Relaxed point defects in BaKAlTe3 (Pnma)

Each is one defect in a periodic cell, named by the atoms that it adds and removes. Nearby atoms may have rearranged, and its site needn't be the most stable one. Unless it was free, the lattice is the bulk crystal's, which may come from another functional.

Be in place of one Al atom (Al11Ba12BeK12Te36, charge +1), loosely relaxed in r2SCAN+rVV10:
72
Lattice="10.1976 0 0 0 13.4257 0 0 0 19.1144" pbc="T T T"
K 7.345 1.086 0.813
K 7.608 5.643 0.827
K 7.595 10.066 0.869
Te 2.056 1.564 1.385
Te 1.125 5.65 1.355
Te 1.238 10.224 1.4
Te 4.388 3.065 1.887
Te 4.891 7.771 1.987
Te 4.988 12.195 2.133
Al 3.34 5.681 2.618
Al 3.494 10.042 2.656
Be 3.713 0.656 2.988
Ba 0.519 7.852 4.006
Ba 0.629 3.372 4.089
Ba 0.611 12.293 4.125
Te 8.159 1.114 4.309
Te 8.081 5.528 4.331
Te 8.129 10.072 4.385
Te 3.049 1.023 5.247
Te 3.027 5.614 5.203
Te 3.013 10.002 5.236
Ba 5.644 3.299 5.592
Ba 5.707 7.809 5.575
Ba 5.705 12.256 5.636
Al 8.618 1.11 6.943
Al 8.561 5.544 6.948
Al 8.588 10.035 6.985
Te 10.014 7.778 7.519
Te 10.048 3.342 7.563
Te 10.028 12.285 7.576
Te 6.363 1.11 8.176
Te 6.302 5.549 8.171
Te 6.332 10.019 8.219
K 2.489 1.089 8.71
K 2.472 5.616 8.713
K 2.465 10.046 8.719
K 7.712 3.346 10.431
K 7.708 7.783 10.425
K 7.699 12.282 10.439
Te 3.881 3.358 10.884
Te 3.878 7.832 10.933
Te 3.879 12.287 10.92
Te 0.15 1.101 11.524
Te 0.148 5.601 11.533
Te 0.156 10.06 11.56
Al 1.592 3.351 12.057
Al 1.607 7.826 12.148
Al 1.607 12.299 12.136
Ba 4.512 1.118 13.516
Ba 4.512 5.593 13.539
Ba 4.505 10.065 13.564
Te 7.167 3.358 13.936
Te 7.165 7.843 13.932
Te 7.167 12.305 13.949
Te 2.042 3.348 14.641
Te 2.067 7.812 14.749
Te 2.073 12.316 14.736
Ba 9.612 1.115 15.087
Ba 9.592 5.601 15.086
Ba 9.627 10.08 15.104
Al 6.715 3.362 16.524
Al 6.729 7.859 16.521
Al 6.721 12.339 16.538
Te 5.233 1.154 17.081
Te 5.3 5.616 17.142
Te 5.29 10.089 17.137
Te 8.997 7.851 17.742
Te 8.972 3.329 17.787
Te 8.992 12.343 17.785
K 2.506 3.683 17.916
K 2.748 12.349 18.23
K 2.575 7.943 18.256

Be in place of one Al atom (Al11Ba12BeK12Te36, atomic moments summing to 0.6 μB), loosely relaxed in r2SCAN+rVV10:
72
Lattice="10.1976 0 0 0 13.4257 0 0 0 19.1144" pbc="T T T"
K 7.49 1.123 0.916
K 7.446 5.542 0.895
K 7.482 10.096 0.909
Te 1.197 5.597 1.333
Te 1.234 10.18 1.341
Te 1.393 1.036 1.395
Te 4.771 3.257 2.015
Te 4.883 7.826 1.98
Te 4.887 12.352 2.055
Al 3.48 5.545 2.581
Al 3.523 10.122 2.601
Be 3.448 0.984 2.724
Ba 0.67 3.323 4.015
Ba 0.593 7.837 3.985
Ba 0.631 12.316 4.115
Te 8.176 1.125 4.374
Te 8.165 5.563 4.351
Te 8.163 10.081 4.377
Te 3.061 1.088 5.152
Te 3.03 5.623 5.184
Te 3.046 10.037 5.194
Ba 5.665 3.336 5.494
Ba 5.721 7.822 5.53
Ba 5.693 12.315 5.54
Al 8.606 5.578 6.949
Al 8.613 1.127 6.969
Al 8.603 10.071 6.973
Te 10.067 3.358 7.548
Te 10.047 7.825 7.545
Te 10.045 12.304 7.591
Te 6.342 1.134 8.178
Te 6.334 5.575 8.158
Te 6.328 10.061 8.18
K 2.513 1.115 8.647
K 2.493 5.598 8.692
K 2.483 10.072 8.691
K 7.734 3.363 10.404
K 7.715 7.82 10.401
K 7.705 12.313 10.412
Te 3.865 3.351 10.923
Te 3.864 7.836 10.93
Te 3.864 12.308 10.928
Te 0.152 1.119 11.561
Te 0.151 5.597 11.572
Te 0.147 10.069 11.574
Al 1.598 3.354 12.144
Al 1.598 12.308 12.149
Al 1.597 7.834 12.153
Ba 4.509 5.59 13.549
Ba 4.514 1.115 13.554
Ba 4.512 10.068 13.555
Te 7.175 3.356 13.933
Te 7.175 7.824 13.939
Te 7.181 12.298 13.939
Te 2.064 3.351 14.741
Te 2.062 12.302 14.746
Te 2.067 7.829 14.751
Ba 9.612 1.116 15.127
Ba 9.615 5.592 15.139
Ba 9.614 10.061 15.141
Al 6.706 3.358 16.522
Al 6.698 7.824 16.529
Al 6.714 12.314 16.53
Te 5.267 1.124 17.1
Te 5.244 5.587 17.099
Te 5.265 10.069 17.1
Te 8.957 3.347 17.786
Te 8.939 7.827 17.805
Te 8.968 12.311 17.796
K 2.616 3.342 18.221
K 2.623 7.854 18.246
K 2.757 12.318 18.21

Be in place of one Al atom (Al23Ba24BeK24Te72, charge -1), relaxed in r2SCAN+rVV10:
144
Lattice="10.1976 -13.4257 0 10.1976 13.4257 0 0 0 19.1144" pbc="T T T"
K 7.61 -7.825 0.895
K 17.807 -3.364 0.894
K 7.505 -3.307 0.898
K 7.468 1.118 0.899
K 17.902 1.116 0.923
K 7.506 5.542 0.898
Te 11.436 -7.803 1.382
Te 11.448 -3.348 1.381
Te 1.296 1.122 1.447
Te 11.448 1.119 1.38
Te 11.446 5.585 1.38
Te 11.435 10.04 1.381
Te 4.952 -5.605 2.007
Te 15.15 -5.582 2.009
Te 4.86 -1.074 2.049
Te 15.166 -1.11 2.001
Te 15.166 3.349 2.004
Te 4.858 3.311 2.051
Al 13.723 -7.867 2.594
Al 13.719 -3.351 2.599
Al 3.526 -3.318 2.592
Al 13.717 1.119 2.597
Al 13.717 5.589 2.597
Be 3.385 1.129 2.683
Ba 10.882 -10.097 3.995
Ba 10.814 -5.599 4.01
Ba 10.805 -1.119 4.012
Ba 10.807 3.357 4.012
Ba 10.813 7.837 4.009
Ba 10.885 12.338 3.993
Te 8.171 -7.85 4.392
Te 8.158 -3.356 4.389
Te 8.166 1.122 4.383
Te 18.367 1.12 4.408
Te 8.16 5.593 4.387
Te 8.172 10.09 4.392
Te 13.252 -7.793 5.204
Te 3.055 -3.394 5.202
Te 13.256 -3.345 5.195
Te 3.066 1.123 5.162
Te 13.252 1.12 5.194
Te 13.255 5.582 5.194
Ba 5.663 -1.101 5.511
Ba 5.665 3.342 5.515
Ba 5.715 -5.599 5.556
Ba 15.914 -5.588 5.557
Ba 15.916 -1.111 5.569
Ba 15.916 3.351 5.568
Al 8.615 -7.841 6.984
Al 8.607 -3.352 6.979
Al 8.611 1.119 6.974
Al 18.811 1.12 6.993
Al 8.609 5.589 6.978
Al 8.614 10.08 6.984
Te 10.057 -10.069 7.591
Te 10.051 -5.595 7.58
Te 10.063 -1.12 7.574
Te 10.061 3.357 7.576
Te 10.052 7.832 7.577
Te 10.057 12.309 7.59
Te 6.341 -7.833 8.201
Te 16.539 -3.355 8.203
Te 6.337 -3.346 8.19
Te 6.348 1.119 8.19
Te 16.536 1.121 8.212
Te 6.339 5.584 8.189
K 2.532 1.118 8.641
K 12.7 -7.845 8.696
K 12.693 -3.364 8.696
K 12.697 1.118 8.698
K 12.698 5.6 8.697
K 12.696 10.079 8.693
K 7.732 -10.069 10.425
K 7.721 -5.59 10.417
K 7.717 -1.118 10.416
K 17.928 -1.118 10.425
K 7.719 3.355 10.417
K 7.722 7.827 10.417
Te 14.06 -5.595 10.938
Te 3.863 -1.116 10.94
Te 14.057 -1.122 10.939
Te 3.863 3.347 10.943
Te 14.06 3.356 10.94
Te 14.06 7.833 10.939
Te 10.355 -12.307 11.58
Te 10.352 -7.835 11.583
Te 10.349 -3.359 11.575
Te 10.35 1.12 11.569
Te 10.351 5.593 11.573
Te 10.353 10.069 11.581
Al 11.801 -10.074 12.177
Al 11.797 -5.597 12.166
Al 1.604 -1.117 12.174
Al 11.793 -1.12 12.162
Al 11.796 3.356 12.163
Al 11.797 7.832 12.165
Ba 4.509 -3.356 13.564
Ba 14.708 -3.358 13.566
Ba 4.51 1.117 13.567
Ba 14.71 1.117 13.57
Ba 4.51 5.592 13.562
Ba 14.71 5.593 13.566
Te 7.167 -5.597 13.938
Te 7.171 -1.123 13.932
Te 17.364 -1.12 13.937
Te 7.172 3.358 13.933
Te 17.365 3.355 13.942
Te 7.168 7.833 13.937
Te 12.267 -10.067 14.772
Te 12.263 -5.59 14.76
Te 2.069 -1.125 14.77
Te 12.261 -1.119 14.756
Te 12.262 3.354 14.757
Te 12.264 7.827 14.759
Ba 9.614 -12.308 15.144
Ba 9.609 -7.828 15.148
Ba 9.604 -3.354 15.138
Ba 9.605 1.117 15.133
Ba 9.606 5.59 15.139
Ba 9.608 10.063 15.146
Al 6.692 -5.587 16.535
Al 6.698 -1.117 16.529
Al 16.894 -1.12 16.533
Al 6.702 3.354 16.529
Al 16.896 3.355 16.538
Al 6.694 7.822 16.534
Te 5.241 -3.352 17.111
Te 15.449 -3.36 17.12
Te 5.253 1.12 17.106
Te 15.452 1.117 17.133
Te 5.244 5.587 17.113
Te 15.448 5.595 17.121
Te 8.959 -10.063 17.761
Te 8.947 -5.57 17.772
Te 8.954 -1.108 17.767
Te 19.156 -1.129 17.756
Te 8.957 3.342 17.769
Te 8.947 7.806 17.773
K 12.827 -5.595 18.276
K 2.627 -1.081 18.346
K 12.823 -1.119 18.269
K 2.63 3.323 18.345
K 12.825 3.355 18.269
K 12.826 7.833 18.275
